Relaxed structures from a DFT study of rutile TiO2 with 1 Ge for Ti in 8 formula units; (110) film at +2% biaxial strain

They can include metastable forms, forms that only their symmetry keeps from distorting, and reference structures, such as a clean host or a free molecule. Many lattices were held, and may come from another functional. Learned potentials proposed many of the starting structures, and made any amorphous part.

A crystal, started in the rutile structure (GeTi7O16), relaxed in PBEsol while clamped as a (110) film:
{"group": "Cm", "cell": {"a": 13.67, "b": 6.403, "c": 6.584, "beta": 118.79}, "sites": [["Ge", "2a", 0.3752, 0.5, 0.3758], ["O", "2a", 0.1227, 0.5, 0.8168], ["O", "2a", 0.1258, 0, 0.9349], ["O", "2a", 0.1259, 0.5, 0.4326], ["O", "2a", 0.1263, 0, 0.3226], ["O", "2a", 0.3724, 0.5, 0.6728], ["O", "2a", 0.3736, 0, 0.5723], ["O", "2a", 0.3755, 0, 0.1824], ["O", "2a", 0.3759, 0.5, 0.072], ["O", "4b", 0.0007, 0.3057, 0.0001], ["O", "4b", 0.2487, 0.1941, 0.7524], ["O", "4b", 0.2544, 0.3076, 0.2522], ["O", "4b", 0.4959, 0.3076, 0.497], ["Ti", "2a", 0.0038, 0.5, 0.4836], ["Ti", "2a", 0.0061, 0, 0.0321], ["Ti", "2a", 0.1247, 0.5, 0.0978], ["Ti", "2a", 0.1262, 0, 0.6502], ["Ti", "2a", 0.2562, 0.5, 0.7394], ["Ti", "2a", 0.2566, 0, 0.2577], ["Ti", "2a", 0.3754, 0, 0.8616]]}

A crystal, started in the rutile structure (GeTi7O16), relaxed in r2SCAN+rVV10 while clamped as a (110) film:
{"group": "C2/m", "cell": {"a": 13.695, "b": 6.392, "c": 6.573, "beta": 118.68}, "sites": [["Ge", "2b", 0, 0.5, 0], ["O", "4i", 0.0007, 0, 0.1972], ["O", "4i", 0.0015, 0.5, 0.3032], ["O", "4i", 0.2489, 0, 0.0558], ["O", "4i", 0.2495, 0, 0.4433], ["O", "8j", 0.1202, 0.3078, 0.1188], ["O", "8j", 0.126, 0.1944, 0.6279], ["Ti", "2c", 0, 0, 0.5], ["Ti", "4i", 0.1233, 0, 0.1389], ["Ti", "4i", 0.1246, 0.5, 0.6031], ["Ti", "4i", 0.25, 0, 0.7769]]}

A crystal, started in the rutile structure (GeTi7O16), relaxed in LDA while clamped as a (110) film:
{"group": "Cm", "cell": {"a": 13.572, "b": 6.35, "c": 6.532, "beta": 118.77}, "sites": [["Ge", "2a", 0.3754, 0.5, 0.3762], ["O", "2a", 0.1235, 0.5, 0.8171], ["O", "2a", 0.1258, 0, 0.934], ["O", "2a", 0.1259, 0.5, 0.4312], ["O", "2a", 0.1264, 0, 0.3226], ["O", "2a", 0.3736, 0.5, 0.6745], ["O", "2a", 0.3745, 0, 0.5725], ["O", "2a", 0.3754, 0, 0.1805], ["O", "2a", 0.3758, 0.5, 0.0726], ["O", "4b", 0.001, 0.3055, 0.0003], ["O", "4b", 0.2489, 0.1943, 0.7518], ["O", "4b", 0.2547, 0.3074, 0.2531], ["O", "4b", 0.4959, 0.3073, 0.4966], ["Ti", "2a", 0.0028, 0.5, 0.4843], ["Ti", "2a", 0.0047, 0, 0.027], ["Ti", "2a", 0.125, 0.5, 0.1005], ["Ti", "2a", 0.1261, 0, 0.6477], ["Ti", "2a", 0.2548, 0.5, 0.7389], ["Ti", "2a", 0.2553, 0, 0.2592], ["Ti", "2a", 0.3755, 0, 0.8655]]}
